Relaxed structures from a DFT study of an O vacancy holding one H in amorphous In-Ga-Zn oxide (In:Ga:Zn = 2:1:1)

They can include metastable forms and reference structures, such as a clean host or a free molecule. Learned potentials proposed many of the starting structures, and made any amorphous part.

A periodic cell (Ga18HIn36O98Zn18, charge +1), relaxed in r2SCAN:
171
Lattice="13.0015 0 0 0 13.0015 0 0 0 13.0015" pbc="T T T"
O 0.465 0.437 0.029
O 3.177 1.671 0.025
O 12.105 6.34 0.084
Zn 7.244 2.848 0.156
In 2.76 3.659 0.192
O 0.734 4.164 0.278
O 7.799 6.303 0.434
Ga 2.163 12.666 0.401
In 9.546 12.681 0.436
O 11.244 11.417 0.538
O 6.618 0.962 0.57
In 1.153 6.392 0.572
O 9.583 8.772 0.568
Ga 7.797 8.142 0.691
O 5.671 3.982 0.826
In 3.825 8.646 0.753
O 4.424 10.65 0.756
Ga 9.203 5.223 0.943
O 3.167 5.59 0.923
O 5.431 7.402 1.025
Zn 4.737 1.346 1.11
O 1.843 8.316 1.151
O 11.36 3.601 1.341
O 1.121 11.284 1.403
Ga 9.989 2.44 1.508
O 8.468 3.617 1.667
O 12.112 8.699 1.728
In 12.498 12.676 1.841
O 3.273 0.007 1.874
Ga 0.791 9.55 1.964
O 8.886 11.488 2.044
O 10.567 0.757 2.089
In 10.414 9.976 2.136
O 2.432 3.282 2.303
In 0.194 3.556 2.374
O 10.004 5.993 2.402
O 7.321 8.816 2.382
Zn 6.907 0.7 2.598
O 0.997 5.69 2.664
Zn 7.268 10.682 2.734
O 0.389 1.38 2.813
O 5.485 2.052 2.816
Ga 2.895 5.054 2.78
In 4.177 11.313 2.754
In 6.193 4.047 2.881
Zn 11.311 7.304 2.934
Zn 2.426 1.447 2.95
In 5.663 7.579 3.129
O 4.129 9.088 3.098
O 6.069 12.029 3.274
O 4.635 5.607 3.413
O 11.56 11.357 3.424
O 7.341 5.63 3.686
O 8.321 1.097 3.838
O 10.048 8.667 3.818
O 0.873 9.446 3.805
Ga 9.155 5.321 3.881
In 9.716 12.473 3.859
O 9.927 3.71 4.337
O 3.247 1.133 4.603
Zn 5.056 1.686 4.716
O 12.886 3.458 4.66
O 2.44 4.692 4.656
In 0.949 6.331 4.683
O 11.898 6.564 4.712
Zn 8.316 9.12 4.678
O 8.28 11.094 4.701
O 3.41 11.336 4.688
In 12.695 1.214 4.835
Ga 12.853 10.655 4.805
O 0.673 12.311 4.834
In 2.775 9.373 4.886
Ga 9.316 2.111 5.035
O 5.903 3.532 5.043
O 6.569 8.037 5.047
O 10.705 0.866 5.148
O 2.598 7.356 5.241
Zn 11.432 4.569 5.345
In 4.361 4.901 5.476
Zn 6.721 11.947 5.462
Ga 2.423 12.745 5.473
O 9.357 6.193 5.558
Zn 7.343 6.339 5.603
In 10.672 8.009 5.852
O 5.879 0.524 6.023
O 11.762 9.828 6.07
O 1.22 1.425 6.224
In 1.468 3.536 6.261
O 1.414 10.181 6.481
O 8.815 8.759 6.588
O 8.633 2.377 6.689
Zn 6.946 3.333 6.654
O 3.568 3.381 6.731
O 0.997 5.748 6.774
O 3.879 9.063 6.771
In 5.896 8.807 6.886
O 4.786 6.24 7.014
O 7.364 5.245 7.215
O 6.711 10.707 7.177
O 11.267 4.585 7.282
In 2.839 7.031 7.319
O 2.977 12.614 7.351
In 4.923 0.733 7.819
In 9.374 5.514 7.78
In 8.953 10.367 7.82
In 12.843 10.33 7.885
O 10.735 7.158 7.971
In 2.939 10.55 7.962
O 9.436 12.326 8.103
O 12.615 12.486 8.052
In 1.263 0.849 8.239
O 6.391 2.355 8.243
O 0.48 2.92 8.233
In 8.249 1.082 8.33
In 12.645 6.022 8.31
Ga 3.733 3.618 8.52
O 2.512 4.993 8.791
In 6.081 5.964 8.801
O 6.063 8.035 8.827
O 3.424 1.791 8.895
In 11.461 3.234 8.95
O 10.909 10.064 8.859
Ga 11.046 12.731 8.965
O 6.462 12.833 8.988
O 10.394 1.476 9.081
O 12.952 7.97 9.079
Ga 6.263 11.022 9.12
O 2.931 7.71 9.262
O 4.545 10.421 9.275
O 9.563 4.159 9.425
Ga 11.157 8.342 9.426
O 1.383 10.407 9.359
O 5.159 4.259 9.482
O 7.822 10.045 9.617
O 8.064 6.356 9.769
Zn 1.214 3.716 9.898
Ga 6.374 2.91 10.101
O 12.537 4.806 10.056
Zn 4.55 8.539 10.075
Zn 7.538 8.154 10.228
O 1.223 1.292 10.33
O 7.958 1.742 10.362
In 3.129 5.876 10.589
In 1.429 8.703 10.58
H 10.4 7.845 10.74
Ga 8.677 4.949 10.828
O 11.623 12.654 10.796
In 3.273 1.379 10.981
Zn 9.787 1.894 11.029
O 5.061 6.561 10.992
O 5.332 1.725 11.071
O 2.766 3.754 11.099
O 11.696 2.5 11.276
O 5.923 11.383 11.286
Ga 12.787 1 11.424
In 6.795 0.282 11.475
O 7.142 4.089 11.459
O 1.645 6.869 11.59
O 3.516 9.235 11.64
O 12.617 9.354 11.607
Zn 7.737 10.471 11.657
Zn 12.043 11.106 11.787
O 8.553 12.13 11.762
O 3.018 12.316 11.783
Ga 4.248 10.948 11.901
O 7.204 8.733 12.051
O 9.854 4.909 12.237
In 11.927 4.397 12.258
In 11.357 8.154 12.712
In 5.823 5.75 12.765
O 9.284 1.733 12.908

A periodic cell (Ga18HIn36O98Zn18, charge +1), relaxed in HSE06:
171
Lattice="13.0015 0 0 0 13.0015 0 0 0 13.0015" pbc="T T T"
O 0.468 0.438 0.026
O 3.194 1.696 0.016
O 12.129 6.349 0.062
Zn 7.225 2.882 0.168
In 2.725 3.656 0.188
O 0.724 4.179 0.278
Ga 2.155 12.652 0.402
In 9.571 12.654 0.427
O 7.784 6.313 0.464
O 11.261 11.408 0.534
O 6.616 0.999 0.568
In 1.161 6.391 0.577
O 9.618 8.754 0.583
Ga 7.836 8.151 0.701
In 3.804 8.662 0.726
O 4.387 10.654 0.765
O 5.697 4.03 0.858
Ga 9.188 5.22 0.943
O 3.155 5.562 0.929
Zn 4.731 1.355 1.118
O 5.369 7.41 1.055
O 1.846 8.312 1.164
O 11.385 3.582 1.331
O 1.107 11.284 1.389
Ga 10.015 2.421 1.463
O 8.508 3.592 1.625
O 12.121 8.697 1.734
In 12.496 12.681 1.832
O 3.263 0.01 1.866
Ga 0.795 9.552 1.965
O 8.916 11.471 2.032
O 10.576 0.744 2.076
In 10.436 9.972 2.141
O 2.412 3.281 2.304
In 0.197 3.559 2.375
O 10.007 5.967 2.404
O 7.303 8.822 2.367
Zn 6.899 0.719 2.604
O 1 5.689 2.67
Zn 7.287 10.698 2.727
O 0.37 1.378 2.812
O 5.475 2.068 2.825
Ga 2.89 5.05 2.78
In 4.17 11.319 2.759
Zn 2.404 1.439 2.949
In 6.151 4.064 2.91
Zn 11.296 7.298 2.94
In 5.636 7.627 3.135
O 4.117 9.111 3.131
O 6.058 12.032 3.238
O 4.626 5.628 3.432
O 11.562 11.363 3.415
O 7.36 5.578 3.701
O 8.337 1.091 3.821
O 10.055 8.672 3.816
O 0.888 9.488 3.798
In 9.721 12.476 3.834
Ga 9.169 5.299 3.888
O 9.929 3.7 4.373
O 3.202 1.144 4.616
Zn 5.016 1.686 4.72
O 12.895 3.465 4.651
O 2.445 4.701 4.657
In 0.947 6.301 4.694
O 11.91 6.568 4.72
Zn 8.332 9.14 4.703
O 8.267 11.11 4.665
O 3.398 11.345 4.679
In 12.695 1.225 4.829
Ga 12.855 10.674 4.792
O 0.663 12.331 4.846
In 2.761 9.387 4.9
Ga 9.321 2.091 5.032
O 10.714 0.855 5.125
O 5.87 3.533 5.061
O 6.572 8.037 5.054
O 2.522 7.39 5.297
Zn 11.439 4.562 5.357
In 4.347 4.9 5.487
Zn 6.71 11.944 5.462
Ga 2.413 12.735 5.481
O 9.371 6.197 5.552
Zn 7.361 6.336 5.585
In 10.691 8.011 5.847
O 5.832 0.506 6.015
O 11.797 9.815 6.058
O 1.179 1.449 6.243
In 1.463 3.534 6.267
O 1.425 10.236 6.481
O 8.868 8.786 6.586
O 8.604 2.317 6.673
Zn 6.949 3.327 6.656
O 3.543 3.404 6.746
O 0.989 5.703 6.782
O 3.868 9.071 6.772
In 5.868 8.797 6.884
O 4.776 6.24 7.007
O 7.382 5.245 7.209
O 6.724 10.672 7.155
O 11.263 4.57 7.292
In 2.834 7.017 7.334
O 2.963 12.63 7.359
In 4.92 0.745 7.821
In 9.384 5.513 7.777
In 8.972 10.356 7.85
In 12.847 10.357 7.865
O 10.744 7.144 7.96
In 2.936 10.564 7.96
O 9.438 12.314 8.132
O 12.619 12.492 8.069
In 1.259 0.862 8.242
O 6.39 2.348 8.244
In 8.24 1.062 8.33
O 0.479 2.921 8.264
In 12.636 6.001 8.301
Ga 3.737 3.626 8.532
O 2.533 5.012 8.809
In 6.094 5.954 8.782
O 6.055 8.014 8.817
O 10.931 10.04 8.84
O 3.438 1.803 8.902
O 6.459 12.82 8.935
In 11.466 3.24 8.969
Ga 11.051 12.747 8.967
O 10.4 1.485 9.071
O 12.958 7.922 9.085
Ga 6.265 11.02 9.073
O 4.556 10.42 9.241
O 2.93 7.701 9.262
O 1.379 10.369 9.336
O 9.575 4.174 9.422
Ga 11.177 8.325 9.413
O 5.181 4.262 9.467
O 7.803 10.035 9.607
O 8.05 6.342 9.773
Zn 1.218 3.753 9.898
Ga 6.379 2.896 10.097
O 12.532 4.819 10.056
Zn 4.537 8.551 10.056
Zn 7.52 8.137 10.239
O 1.243 1.248 10.329
O 7.956 1.708 10.348
In 3.144 5.882 10.604
In 1.416 8.679 10.559
H 10.405 7.845 10.729
Ga 8.678 4.94 10.826
O 11.629 12.662 10.794
In 3.277 1.382 10.983
Zn 9.798 1.862 11.012
O 5.059 6.547 11.027
O 5.335 1.703 11.051
O 2.761 3.766 11.102
O 11.72 2.511 11.264
O 5.905 11.412 11.287
Ga 12.799 1.005 11.418
In 6.801 0.291 11.504
O 7.162 4.057 11.451
O 1.687 6.89 11.612
O 3.529 9.255 11.632
O 12.619 9.348 11.597
Zn 7.691 10.473 11.634
Zn 12.06 11.109 11.783
O 8.527 12.119 11.793
O 3.02 12.328 11.794
Ga 4.245 10.963 11.911
O 7.226 8.723 12.065
O 9.854 4.937 12.238
In 11.92 4.403 12.263
In 11.382 8.157 12.716
In 5.806 5.788 12.807
O 9.343 1.68 12.882

A periodic cell (Ga18HIn36O98Zn18, net moment 1 μB), relaxed in r2SCAN:
171
Lattice="13.0015 0 0 0 13.0015 0 0 0 13.0015" pbc="T T T"
O 3.206 1.672 0.032
O 0.488 0.481 0.06
O 12.1 6.328 0.073
Zn 7.283 2.82 0.163
In 2.758 3.648 0.19
O 0.739 4.163 0.282
O 7.776 6.309 0.422
Ga 2.153 12.64 0.413
In 9.501 12.722 0.506
O 6.636 0.931 0.601
In 1.149 6.389 0.561
O 11.212 11.453 0.564
Ga 7.787 8.161 0.694
In 3.837 8.639 0.747
O 9.624 8.59 0.737
O 5.691 3.95 0.842
O 4.441 10.643 0.768
O 3.186 5.576 0.916
Ga 9.181 5.251 0.954
O 5.456 7.414 1.016
Zn 4.754 1.346 1.119
O 1.864 8.3 1.156
O 11.381 3.589 1.357
O 1.136 11.287 1.429
Ga 9.986 2.469 1.56
O 8.46 3.642 1.716
O 12.132 8.694 1.702
In 12.492 12.675 1.824
O 3.284 0 1.872
Ga 0.794 9.541 1.939
O 10.556 0.777 2.129
In 10.44 9.972 2.135
O 8.883 11.471 2.075
O 2.441 3.271 2.305
In 0.21 3.546 2.383
O 10.013 5.954 2.422
O 7.314 8.804 2.414
Zn 6.909 0.679 2.631
O 1.019 5.678 2.658
O 0.39 1.372 2.822
O 5.496 2.041 2.834
Ga 2.908 5.044 2.777
Zn 7.266 10.668 2.755
In 4.181 11.308 2.761
Zn 2.427 1.431 2.945
In 6.22 4.032 2.893
Zn 11.291 7.308 2.898
In 5.669 7.569 3.142
O 4.134 9.073 3.096
O 6.071 12.012 3.303
O 4.645 5.595 3.413
O 11.574 11.356 3.43
O 7.346 5.628 3.709
O 10.066 8.661 3.829
O 0.889 9.44 3.784
O 8.323 1.069 3.873
Ga 9.157 5.291 3.895
In 9.73 12.449 3.891
O 9.935 3.678 4.343
O 3.253 1.121 4.598
Zn 5.059 1.679 4.731
O 12.892 3.455 4.669
O 2.45 4.669 4.657
In 0.945 6.3 4.682
O 11.899 6.547 4.695
Zn 8.319 9.096 4.668
O 8.302 11.077 4.729
O 3.421 11.318 4.694
In 12.703 1.205 4.841
Ga 12.883 10.643 4.802
O 0.688 12.308 4.831
In 2.781 9.346 4.865
Ga 9.322 2.089 5.061
O 5.915 3.521 5.056
O 6.554 8.031 5.074
O 10.717 0.85 5.176
O 2.59 7.331 5.237
Zn 11.431 4.562 5.357
In 4.366 4.883 5.482
Zn 6.735 11.927 5.497
Ga 2.433 12.733 5.47
O 9.374 6.158 5.571
Zn 7.363 6.356 5.63
In 10.691 7.993 5.847
O 5.885 0.516 6.027
O 11.779 9.813 6.053
O 1.228 1.421 6.23
In 1.471 3.527 6.28
O 1.419 10.174 6.445
O 8.828 8.72 6.571
O 8.637 2.369 6.708
Zn 6.952 3.33 6.675
O 3.575 3.357 6.739
O 3.88 9.025 6.745
O 0.994 5.724 6.78
In 5.902 8.844 6.924
O 4.776 6.194 7.041
O 7.376 5.24 7.233
O 6.753 10.712 7.178
O 11.276 4.564 7.297
In 2.841 7.014 7.317
O 2.989 12.606 7.343
In 4.938 0.708 7.83
In 9.387 5.508 7.799
In 8.95 10.355 7.774
In 12.859 10.303 7.873
In 2.956 10.536 7.921
O 10.746 7.141 7.988
O 12.628 12.471 8.025
O 9.447 12.313 8.081
In 1.272 0.828 8.244
In 8.253 1.064 8.346
O 6.391 2.348 8.258
O 0.481 2.895 8.252
In 12.646 6.01 8.329
Ga 3.747 3.597 8.529
O 2.514 4.965 8.795
In 6.091 5.944 8.82
O 6.078 8.011 8.841
O 10.925 10.039 8.811
O 3.434 1.769 8.906
Ga 11.057 12.724 8.932
In 11.459 3.217 8.977
O 12.989 7.973 9.042
O 6.491 12.82 8.966
O 10.39 1.463 9.072
O 4.588 10.358 9.177
O 2.941 7.686 9.263
O 1.419 10.392 9.32
Ga 6.287 11.025 9.265
O 9.567 4.16 9.441
O 5.162 4.241 9.508
Ga 11.182 8.333 9.465
O 7.87 10.03 9.589
O 8.054 6.355 9.815
Zn 1.219 3.699 9.907
Ga 6.381 2.878 10.124
O 12.541 4.783 10.074
Zn 4.546 8.539 10.059
O 1.225 1.235 10.338
Zn 7.487 8.152 10.298
O 7.962 1.715 10.382
In 3.141 5.862 10.585
In 1.439 8.711 10.585
Ga 8.674 4.936 10.848
O 11.603 12.617 10.761
In 3.276 1.35 10.992
O 5.072 6.553 11.013
O 5.341 1.684 11.085
Zn 9.792 1.817 11.056
O 2.768 3.733 11.099
O 5.888 11.385 11.21
O 11.698 2.447 11.293
Ga 12.783 0.916 11.426
In 6.793 0.222 11.508
O 7.144 4.066 11.475
H 10.164 9.918 11.457
Zn 8.535 10.342 11.472
O 1.669 6.861 11.589
O 3.538 9.238 11.635
O 12.683 9.343 11.634
Zn 11.593 10.938 11.68
O 8.593 12.21 11.772
O 3.02 12.299 11.805
Ga 4.273 10.947 11.921
O 7.372 8.89 12.065
In 11.919 4.365 12.275
O 9.845 4.89 12.263
In 11.336 8.146 12.65
In 5.806 5.721 12.787
O 9.263 1.783 12.954

A periodic cell (Ga18HIn36O98Zn18, net moment 1 μB), relaxed in HSE06:
171
Lattice="13.0015 0 0 0 13.0015 0 0 0 13.0015" pbc="T T T"
O 3.224 1.696 0.017
O 0.495 0.483 0.052
O 12.13 6.323 0.067
Zn 7.275 2.846 0.174
In 2.72 3.64 0.184
O 0.73 4.176 0.284
Ga 2.148 12.629 0.407
O 7.75 6.309 0.466
O 11.231 11.428 0.534
In 9.534 12.701 0.489
O 6.627 0.969 0.593
In 1.162 6.387 0.561
Ga 7.783 8.158 0.72
In 3.821 8.657 0.733
O 9.618 8.582 0.752
O 4.416 10.645 0.773
O 5.719 3.988 0.882
O 3.183 5.549 0.911
Ga 9.162 5.246 0.969
Zn 4.748 1.364 1.127
O 5.402 7.424 1.064
O 1.856 8.31 1.135
O 11.402 3.574 1.352
O 1.119 11.28 1.396
Ga 10.011 2.449 1.512
O 8.498 3.614 1.683
O 12.133 8.697 1.676
In 12.493 12.676 1.797
O 3.269 0.002 1.863
Ga 0.794 9.542 1.942
O 10.575 0.761 2.096
In 10.452 9.969 2.127
O 8.914 11.461 2.055
O 2.425 3.27 2.303
In 0.213 3.551 2.385
O 10.013 5.943 2.431
O 7.29 8.813 2.419
Zn 6.899 0.695 2.631
O 1.036 5.684 2.662
O 0.374 1.37 2.814
O 5.488 2.056 2.844
Ga 2.911 5.039 2.775
Zn 7.287 10.689 2.753
In 4.176 11.317 2.76
Zn 2.407 1.423 2.946
In 6.196 4.043 2.927
Zn 11.276 7.314 2.92
O 4.109 9.089 3.122
In 5.64 7.618 3.17
O 6.058 12.021 3.248
O 4.642 5.614 3.433
O 11.576 11.364 3.405
O 7.366 5.581 3.737
O 8.352 1.076 3.829
O 10.088 8.683 3.834
O 0.893 9.477 3.776
Ga 9.175 5.29 3.918
In 9.736 12.456 3.856
O 9.933 3.683 4.389
O 3.212 1.125 4.611
Zn 5.027 1.667 4.732
O 12.898 3.468 4.655
O 2.461 4.674 4.656
In 0.945 6.261 4.695
O 11.914 6.558 4.709
Zn 8.349 9.123 4.704
O 8.286 11.1 4.681
O 3.406 11.323 4.677
In 12.707 1.216 4.827
Ga 12.869 10.669 4.775
O 0.677 12.326 4.84
In 2.763 9.36 4.885
Ga 9.328 2.073 5.048
O 10.727 0.843 5.139
O 5.892 3.515 5.075
O 6.563 8.04 5.097
O 2.504 7.368 5.303
Zn 11.437 4.557 5.379
In 4.359 4.87 5.491
Zn 6.751 11.919 5.539
Ga 2.425 12.716 5.476
O 9.392 6.188 5.575
Zn 7.386 6.361 5.627
In 10.724 8.002 5.869
O 5.842 0.489 6.019
O 11.82 9.813 6.044
O 1.185 1.446 6.245
In 1.468 3.524 6.287
O 1.449 10.238 6.452
O 8.891 8.757 6.579
O 8.603 2.289 6.682
Zn 6.972 3.33 6.678
O 3.879 9.033 6.744
O 3.554 3.372 6.754
O 0.984 5.66 6.784
In 5.885 8.85 6.94
O 4.768 6.182 7.031
O 7.41 5.243 7.236
O 6.79 10.681 7.179
O 11.257 4.566 7.312
In 2.838 6.992 7.335
O 2.982 12.622 7.349
In 4.936 0.728 7.828
In 9.403 5.556 7.84
In 8.994 10.325 7.847
In 12.882 10.332 7.851
In 2.968 10.552 7.922
O 10.768 7.164 8.031
O 12.639 12.479 8.04
O 9.452 12.295 8.109
In 1.268 0.842 8.245
In 8.248 1.039 8.344
O 6.391 2.347 8.256
O 0.48 2.895 8.286
In 12.623 6.009 8.307
Ga 3.754 3.606 8.54
O 2.544 4.99 8.809
In 6.105 5.929 8.794
O 6.079 7.982 8.837
O 10.979 10.042 8.826
O 3.446 1.782 8.911
O 0.068 7.952 8.95
Ga 11.066 12.737 8.928
O 6.484 12.812 8.914
In 11.464 3.229 8.99
O 10.4 1.474 9.055
O 4.612 10.341 9.142
Ga 6.294 11.032 9.249
O 2.972 7.669 9.264
O 1.435 10.37 9.315
O 5.184 4.245 9.499
O 9.582 4.174 9.452
Ga 11.331 8.382 9.562
O 7.85 10.012 9.603
O 8.042 6.333 9.821
Zn 1.217 3.757 9.896
Ga 6.39 2.863 10.118
O 12.533 4.81 10.067
Zn 4.555 8.543 10.057
O 1.246 1.169 10.334
Zn 7.483 8.124 10.314
O 7.961 1.677 10.364
In 1.448 8.672 10.524
In 3.161 5.864 10.604
O 11.588 12.624 10.761
Ga 8.676 4.925 10.858
In 3.276 1.348 10.989
Zn 9.803 1.799 11.03
O 5.34 1.667 11.058
O 2.753 3.75 11.1
O 5.067 6.535 11.066
O 5.875 11.412 11.193
O 11.726 2.457 11.278
Ga 12.793 0.909 11.414
O 12.482 9.209 11.363
In 6.788 0.235 11.533
O 7.168 4.024 11.471
H 10.083 9.903 11.459
Zn 8.454 10.338 11.5
O 1.696 6.884 11.596
O 3.552 9.251 11.63
Zn 11.491 10.911 11.626
O 8.547 12.194 11.815
O 3.033 12.308 11.815
Ga 4.278 10.956 11.926
O 7.34 8.856 12.088
In 11.912 4.366 12.28
O 9.848 4.934 12.276
In 11.297 8.096 12.665
In 5.773 5.751 12.848
O 9.311 1.741 12.922

A periodic cell (Ga18HIn36O98Zn18, charge -1), relaxed in r2SCAN:
171
Lattice="13.0015 0 0 0 13.0015 0 0 0 13.0015" pbc="T T T"
O 3.212 1.71 0.033
O 0.507 0.49 0.078
O 12.05 6.344 0.076
Zn 7.283 2.833 0.167
In 2.738 3.678 0.19
O 0.724 4.175 0.299
O 7.791 6.316 0.411
Ga 2.158 12.623 0.426
In 9.543 12.704 0.489
O 6.622 0.957 0.604
In 1.081 6.446 0.576
O 9.723 8.522 0.648
O 11.267 11.486 0.588
Ga 7.888 8.17 0.668
In 3.846 8.637 0.74
O 5.686 3.966 0.842
O 4.438 10.645 0.772
Ga 9.189 5.247 0.949
O 3.141 5.598 0.922
O 5.43 7.385 1.02
Zn 4.747 1.372 1.121
O 1.904 8.287 1.212
O 11.375 3.582 1.37
O 1.17 11.288 1.457
Ga 9.982 2.459 1.566
O 8.458 3.638 1.71
O 12.187 8.659 1.786
O 3.296 0.016 1.875
Ga 0.8 9.531 1.947
In 12.519 12.674 1.855
In 10.517 9.918 2.044
O 8.931 11.416 2.038
O 10.556 0.773 2.138
O 2.434 3.283 2.312
In 0.205 3.552 2.394
O 10.008 5.932 2.428
O 7.34 8.797 2.369
Zn 6.906 0.685 2.623
O 0.99 5.686 2.67
Zn 7.29 10.666 2.717
O 0.397 1.374 2.84
O 5.493 2.048 2.843
Ga 2.884 5.067 2.773
Zn 11.306 7.283 2.84
In 4.184 11.309 2.765
Zn 2.432 1.444 2.946
In 6.192 4.043 2.894
In 5.691 7.573 3.12
O 4.171 9.09 3.119
O 6.086 12.004 3.268
O 4.629 5.601 3.416
O 11.595 11.341 3.432
O 7.335 5.627 3.701
O 10.055 8.646 3.798
O 0.946 9.468 3.804
O 8.324 1.036 3.868
Ga 9.144 5.272 3.891
In 9.746 12.411 3.859
O 9.92 3.658 4.346
O 3.241 1.139 4.61
Zn 8.331 9.099 4.635
Zn 5.05 1.687 4.738
O 12.881 3.439 4.677
O 2.43 4.68 4.659
In 0.935 6.324 4.691
O 11.886 6.523 4.694
O 8.294 11.076 4.706
O 3.44 11.334 4.708
Ga 12.892 10.632 4.81
In 12.699 1.193 4.855
In 2.807 9.352 4.88
O 0.695 12.303 4.854
Ga 9.32 2.057 5.054
O 5.9 3.531 5.063
O 6.556 8.033 5.058
O 10.712 0.821 5.171
Zn 11.424 4.559 5.349
O 2.593 7.333 5.254
In 4.346 4.896 5.482
Zn 6.747 11.933 5.489
Ga 2.438 12.738 5.479
O 9.359 6.141 5.56
Zn 7.355 6.36 5.625
In 10.677 7.987 5.816
O 5.871 0.508 6.022
O 11.782 9.79 6.046
O 1.216 1.421 6.248
In 1.456 3.53 6.286
O 1.417 10.145 6.475
O 8.809 8.72 6.551
O 8.628 2.347 6.701
Zn 6.951 3.327 6.672
O 3.56 3.371 6.742
O 0.984 5.726 6.787
O 3.897 9.034 6.758
In 5.923 8.856 6.913
O 4.772 6.199 7.044
O 7.367 5.239 7.228
O 6.763 10.725 7.178
O 11.276 4.542 7.29
In 2.837 7.021 7.332
O 2.984 12.608 7.353
In 4.935 0.708 7.834
In 9.387 5.489 7.772
In 8.971 10.337 7.784
In 12.836 10.211 7.907
In 2.938 10.534 7.937
O 10.725 7.125 7.954
O 12.62 12.425 8.045
O 9.451 12.301 8.116
In 1.249 0.802 8.256
O 6.391 2.345 8.252
O 0.483 2.887 8.27
In 12.623 6.045 8.318
In 8.262 1.057 8.356
Ga 3.742 3.604 8.533
O 2.526 4.989 8.795
In 6.084 5.955 8.82
O 6.075 8.025 8.839
O 10.89 9.965 8.806
O 3.437 1.777 8.91
In 11.46 3.219 8.985
O 12.95 8.019 9.014
Ga 11.066 12.699 8.972
O 6.492 12.827 8.966
O 10.403 1.453 9.094
O 4.583 10.381 9.181
O 2.922 7.705 9.273
O 1.412 10.404 9.345
Ga 6.29 11.032 9.265
O 9.557 4.16 9.429
O 5.167 4.242 9.501
Ga 11.08 8.246 9.527
O 7.865 10.034 9.589
O 8.027 6.352 9.819
Zn 1.213 3.736 9.896
Zn 4.536 8.557 10.046
Ga 6.381 2.884 10.116
O 12.532 4.804 10.059
O 1.231 1.209 10.343
Zn 7.498 8.16 10.301
O 7.962 1.735 10.379
In 3.126 5.886 10.598
In 1.395 8.726 10.611
Ga 8.67 4.938 10.838
O 11.624 12.608 10.797
In 3.268 1.365 10.999
O 5.066 6.554 11.007
O 5.336 1.696 11.078
Zn 9.797 1.809 11.067
O 2.751 3.748 11.093
O 5.887 11.398 11.21
O 11.711 2.457 11.299
Ga 12.793 0.919 11.444
In 6.78 0.241 11.518
O 7.137 4.072 11.478
H 10.19 10.15 11.488
Zn 8.563 10.378 11.453
O 1.642 6.862 11.594
O 3.553 9.24 11.637
Zn 11.718 10.912 11.74
O 12.796 9.35 11.838
O 3.035 12.313 11.821
O 8.572 12.254 11.774
Ga 4.278 10.95 11.924
O 7.405 8.912 12.063
In 11.17 7.974 12.173
In 11.918 4.376 12.287
O 9.835 4.862 12.255
In 5.826 5.729 12.774
O 9.274 1.773 12.958
